Relaxed structures: Pm-3m SrTl(100) on Pnma Ca2Ge(001)

7 cells of SrTl(100) on 3 of Ca2Ge(001), with [012] along [1-10]; the film is strained by +1.0% and −4.2% in the plane and +1.7% along its normal. The learned potential PET-MAD placed the film on the substrate, for up to three pairs of terminations. DFT then relaxed up to 6 Å on each side of the interface, with the rest of the substrate held and the rest of the film rigid, and the same atoms of each slab alone.

The interface (60 Ca, 30 Ge, 21 Sr and 21 Tl atoms), relaxed in r2SCAN+rVV10:
132
Lattice="4.8228 7.6155 0 -9.6456 7.6155 0 0 0 46.08" pbc="T T F"
Ca -1.206 3.532 6.607
Ca -6.029 11.148 6.607
Ca -1.206 11.148 6.607
Ge 1.203 1.95 7.266
Ca -3.626 6.615 7.266
Ca 1.197 6.615 7.266
Ge -3.62 9.566 7.266
Ge 1.203 9.566 7.266
Ca -3.626 14.23 7.266
Ca -1.208 1.082 8.768
Ca -6.031 8.698 8.768
Ca -1.208 8.698 8.768
Ge -6.037 5.694 8.891
Ge -1.214 5.694 8.891
Ge -6.037 13.31 8.891
Ca -3.619 3.701 9.658
Ca 1.204 3.701 9.658
Ca -3.619 11.317 9.658
Ca -8.437 7.516 10.937
Ca -3.615 7.516 10.937
Ca 1.208 7.516 10.937
Ge -1.206 1.931 11.616
Ge -6.029 9.546 11.616
Ge -1.206 9.546 11.616
Ca -6.029 4.983 11.857
Ca -1.206 4.983 11.857
Ca -6.029 12.598 11.857
Ca 1.206 2.633 13.23
Ca -3.617 10.248 13.23
Ca 1.206 10.248 13.23
Ge -3.617 5.685 13.471
Ge 1.206 5.685 13.471
Ge -3.617 13.3 13.471
Ca -6.029 7.756 14.148
Ca -1.206 7.756 14.148
Ca 3.617 7.756 14.148
Ca -1.206 3.948 15.438
Ca -6.029 11.564 15.438
Ca -1.206 11.564 15.438
Ge -8.44 9.493 16.115
Ge -3.617 9.493 16.115
Ge 1.206 9.493 16.115
Ca -3.617 6.44 16.356
Ca 1.206 6.44 16.356
Ca -3.617 14.056 16.356
Ca -1.206 1.175 17.73
Ca -6.029 8.79 17.73
Ca -1.206 8.79 17.73
Ge -6.029 5.738 17.97
Ge -1.206 5.738 17.97
Ge 3.617 5.738 17.97
Ca -3.617 3.667 18.648
Ca 1.206 3.667 18.648
Ca -3.617 11.283 18.648
Ca -8.44 7.475 19.938
Ca -3.617 7.475 19.938
Ca 1.206 7.475 19.938
Ge -1.206 1.931 20.615
Ge -6.029 9.546 20.615
Ge -1.206 9.546 20.615
Ca -6.029 4.983 20.856
Ca -1.206 4.983 20.856
Ca -6.029 12.598 20.856
Ca 1.206 2.633 22.229
Ca -3.617 10.248 22.229
Ca 1.206 10.248 22.229
Ge -3.617 5.685 22.47
Ge 1.206 5.685 22.47
Ge -3.617 13.3 22.47
Ca -6.07 7.774 23.125
Ca 3.677 7.762 23.113
Ca -1.226 7.701 23.224
Ca -1.231 3.836 24.281
Ca -6.047 11.417 24.458
Ca -1.171 11.429 24.482
Ge -8.419 9.375 25.09
Ge -3.647 9.515 25.14
Ge 1.27 9.471 25.096
Ca 1.297 6.549 25.284
Ca -3.746 6.582 25.376
Ca -3.574 13.994 25.393
Ge -1.227 5.679 26.42
Ca -1.107 0.961 26.943
Ca -1.116 8.603 26.961
Ge -6.044 13.144 27.005
Ge -5.985 5.498 27.102
Ca -6.168 8.746 27.122
Ca -3.38 3.796 27.393
Ca 0.988 3.967 27.354
Ca -3.579 11.295 27.536
Tl -7.772 6.423 29.135
Tl 1.501 7.279 29.094
Tl -1.464 5.772 29.179
Tl -3.617 8.654 29.392
Tl -0.855 10.695 29.43
Tl -6.157 11.6 29.446
Tl 0.413 1.951 29.615
Sr -4.593 5.86 30.901
Sr -2.547 2.597 31.111
Sr 4.261 6.824 31.234
Sr -6.577 9.07 31.413
Sr 0.83 4.757 31.512
Sr -1.058 8.071 31.491
Sr -3.337 11.332 31.572
Tl 0.167 1.927 33.242
Tl -3.904 8.408 33.307
Tl -0.375 10.904 33.303
Tl -2.009 5.298 33.411
Tl -7.276 6.412 33.374
Tl 1.703 7.521 33.376
Tl -6.054 11.879 33.5
Sr -2.541 2.591 35.462
Sr 0.904 4.767 35.462
Sr -4.608 5.855 35.462
Sr 4.349 6.943 35.462
Sr -1.163 8.031 35.462
Sr -6.675 9.119 35.462
Sr -3.23 11.295 35.462
Tl 0.214 2.048 37.615
Tl -1.853 5.312 37.615
Tl -7.365 6.4 37.615
Tl 1.592 7.488 37.615
Tl -3.92 8.576 37.615
Tl -0.475 10.752 37.615
Tl -5.987 11.84 37.615
Sr -2.543 2.586 39.499
Sr 0.902 4.762 39.499
Sr -4.61 5.85 39.499
Sr 4.347 6.938 39.499
Sr -1.165 8.026 39.499
Sr -6.677 9.114 39.499
Sr -3.232 11.29 39.499

The strained slab of Pm-3m SrTl(100) alone (21 Sr and 21 Tl atoms), relaxed in r2SCAN+rVV10:
42
Lattice="4.8228 7.6155 0 -9.6456 7.6155 0 0 0 24" pbc="T T F"
Tl 0.512 2.826 6.822
Tl -2.865 13.209 6.817
Tl -1.451 5.37 7.007
Tl 1.457 6.863 6.966
Tl -3.808 9.193 6.969
Tl -0.894 10.676 7.008
Tl -5.995 11.829 7.176
Sr -2.619 2.525 8.501
Sr -4.553 5.911 8.501
Sr 4.396 6.99 8.919
Sr -6.745 9.061 8.925
Sr -1.175 8.024 9.073
Sr 0.902 4.773 9.42
Sr -3.249 11.277 9.426
Tl -2.102 5.17 10.86
Tl -0.246 10.882 10.859
Tl 0.067 1.975 10.986
Tl -7.242 6.46 10.987
Tl 1.713 7.66 10.957
Tl -4.061 8.391 10.959
Tl -5.998 11.835 11.075
Sr -2.554 2.586 13.137
Sr 0.891 4.762 13.137
Sr -4.621 5.85 13.137
Sr 4.336 6.938 13.137
Sr -1.176 8.026 13.137
Sr -6.688 9.114 13.137
Sr -3.243 11.29 13.137
Tl 0.201 2.044 15.291
Tl -1.866 5.307 15.291
Tl -7.378 6.395 15.291
Tl 1.579 7.483 15.291
Tl -3.933 8.571 15.291
Tl -0.488 10.747 15.291
Tl -6 11.835 15.291
Sr -2.556 2.581 17.175
Sr 0.889 4.757 17.175
Sr -4.623 5.845 17.175
Sr 4.334 6.933 17.175
Sr -1.178 8.021 17.175
Sr -6.69 9.109 17.175
Sr -3.245 11.285 17.175

The interface (60 Ca, 30 Ge, 21 Sr and 21 Tl atoms), relaxed in r2SCAN+rVV10:
132
Lattice="4.8228 7.6155 0 -9.6456 7.6155 0 0 0 48" pbc="T T F"
Ca -1.206 3.532 7.2
Ca -6.029 11.148 7.2
Ca -1.206 11.148 7.2
Ge 1.203 1.95 7.859
Ca -3.626 6.615 7.859
Ca 1.197 6.615 7.859
Ge -3.62 9.566 7.859
Ge 1.203 9.566 7.859
Ca -3.626 14.23 7.859
Ca -1.208 1.082 9.361
Ca -6.031 8.698 9.361
Ca -1.208 8.698 9.361
Ge -6.037 5.694 9.484
Ge -1.214 5.694 9.484
Ge -6.037 13.31 9.484
Ca -3.619 3.701 10.251
Ca 1.204 3.701 10.251
Ca -3.619 11.317 10.251
Ca -8.437 7.516 11.53
Ca -3.615 7.516 11.53
Ca 1.208 7.516 11.53
Ge -1.206 1.931 12.209
Ge -6.029 9.546 12.209
Ge -1.206 9.546 12.209
Ca -6.029 4.983 12.45
Ca -1.206 4.983 12.45
Ca -6.029 12.598 12.45
Ca 1.206 2.633 13.823
Ca -3.617 10.248 13.823
Ca 1.206 10.248 13.823
Ge -3.617 5.685 14.064
Ge 1.206 5.685 14.064
Ge -3.617 13.3 14.064
Ca -6.029 7.756 14.741
Ca -1.206 7.756 14.741
Ca 3.617 7.756 14.741
Ca -1.206 3.948 16.031
Ca -6.029 11.564 16.031
Ca -1.206 11.564 16.031
Ge -8.44 9.493 16.708
Ge -3.617 9.493 16.708
Ge 1.206 9.493 16.708
Ca -3.617 6.44 16.949
Ca 1.206 6.44 16.949
Ca -3.617 14.056 16.949
Ca -1.206 1.175 18.322
Ca -6.029 8.79 18.322
Ca -1.206 8.79 18.322
Ge -6.029 5.738 18.563
Ge -1.206 5.738 18.563
Ge 3.617 5.738 18.563
Ca -3.617 3.667 19.241
Ca 1.206 3.667 19.241
Ca -3.617 11.283 19.241
Ca -8.44 7.475 20.53
Ca -3.617 7.475 20.53
Ca 1.206 7.475 20.53
Ge -1.206 1.931 21.208
Ge -6.029 9.546 21.208
Ge -1.206 9.546 21.208
Ca -6.029 4.983 21.449
Ca -1.206 4.983 21.449
Ca -6.029 12.598 21.449
Ca 1.206 2.633 22.822
Ca -3.617 10.248 22.822
Ca 1.206 10.248 22.822
Ge -3.617 5.685 23.063
Ge 1.206 5.685 23.063
Ge -3.617 13.3 23.063
Ca -6.002 7.75 23.71
Ca -1.211 7.765 23.701
Ca 3.594 7.735 23.755
Ca -1.224 11.53 25
Ca -6.024 11.561 24.952
Ca -1.191 3.873 25.061
Ge -3.599 9.417 25.63
Ge -8.429 9.448 25.691
Ge 1.164 9.46 25.682
Ca -3.599 14.137 25.946
Ca -3.585 6.423 25.969
Ca 1.14 6.486 26.015
Ca -5.902 8.615 27.358
Ca -1.285 8.713 27.409
Ca -1.289 1.047 27.454
Ge -6.018 13.276 27.455
Ge -6.052 5.599 27.616
Ge -1.198 5.527 27.747
Ca 1.368 3.705 27.942
Ca -3.711 11.455 27.937
Ca -3.679 3.771 28.01
Sr -8.272 7.609 30.212
Sr -3.056 6.784 30.355
Sr 2.811 5.657 30.612
Sr -0.956 3.619 30.731
Sr -1.439 12.027 30.712
Sr 0.634 8.726 30.891
Sr -5.008 9.967 31.115
Tl 1.726 2.799 32.485
Tl 3.594 8.374 32.455
Tl -3.604 4.03 32.578
Tl -5.751 7.129 32.611
Tl -4.133 12.829 32.566
Tl -0.218 6.136 32.747
Tl -2.139 9.303 32.675
Sr 2.639 5.582 34.639
Sr -2.949 6.681 34.702
Sr -8.372 7.795 34.741
Sr -0.862 3.399 34.772
Sr 0.635 8.876 34.752
Sr -4.98 9.966 34.778
Sr -1.533 12.065 34.757
Tl -3.581 3.959 36.834
Tl -0.136 6.135 36.834
Tl -5.648 7.223 36.834
Tl 3.309 8.311 36.834
Tl -2.203 9.399 36.834
Tl -7.715 10.486 36.834
Tl -4.27 12.662 36.834
Sr -0.824 3.414 38.813
Sr 2.621 5.59 38.813
Sr -2.89 6.678 38.813
Sr -8.402 7.766 38.813
Sr 0.555 8.854 38.813
Sr -4.957 9.942 38.813
Sr -1.513 12.118 38.813
Tl -3.576 3.953 40.825
Tl -0.131 6.129 40.825
Tl -5.643 7.217 40.825
Tl 3.314 8.305 40.825
Tl -2.198 9.393 40.825
Tl -7.71 10.481 40.825
Tl -4.265 12.657 40.825

The strained slab of Pm-3m SrTl(100) alone (21 Sr and 21 Tl atoms), relaxed in r2SCAN+rVV10:
42
Lattice="4.8228 7.6155 0 -9.6456 7.6155 0 0 0 24" pbc="T T F"
Sr -0.827 3.42 6.943
Sr 2.618 5.595 6.943
Sr -2.894 6.683 6.943
Sr -8.405 7.771 6.943
Sr 0.551 8.859 6.943
Sr -4.961 9.947 6.943
Sr -1.516 12.123 6.943
Tl -3.583 3.964 8.787
Tl -0.138 6.14 8.787
Tl -5.649 7.228 8.787
Tl 3.307 8.316 8.787
Tl -2.205 9.404 8.787
Tl -7.716 10.492 8.787
Tl -4.271 12.667 8.787
Sr -0.826 3.42 10.961
Sr 2.619 5.596 10.961
Sr -2.893 6.684 10.961
Sr -8.405 7.772 10.961
Sr 0.552 8.86 10.961
Sr -4.96 9.947 10.961
Sr -1.515 12.123 10.961
Tl -3.582 3.965 13.085
Tl -0.137 6.141 13.085
Tl -5.649 7.229 13.085
Tl 3.308 8.317 13.085
Tl -2.204 9.405 13.085
Tl -7.716 10.493 13.085
Tl -4.271 12.668 13.085
Sr -0.824 3.42 15.065
Sr 2.621 5.596 15.065
Sr -2.891 6.684 15.065
Sr -8.403 7.772 15.065
Sr 0.554 8.86 15.065
Sr -4.958 9.948 15.065
Sr -1.513 12.124 15.065
Tl -3.577 3.96 17.076
Tl -0.132 6.135 17.076
Tl -5.644 7.223 17.076
Tl 3.313 8.311 17.076
Tl -2.199 9.399 17.076
Tl -7.711 10.487 17.076
Tl -4.266 12.663 17.076
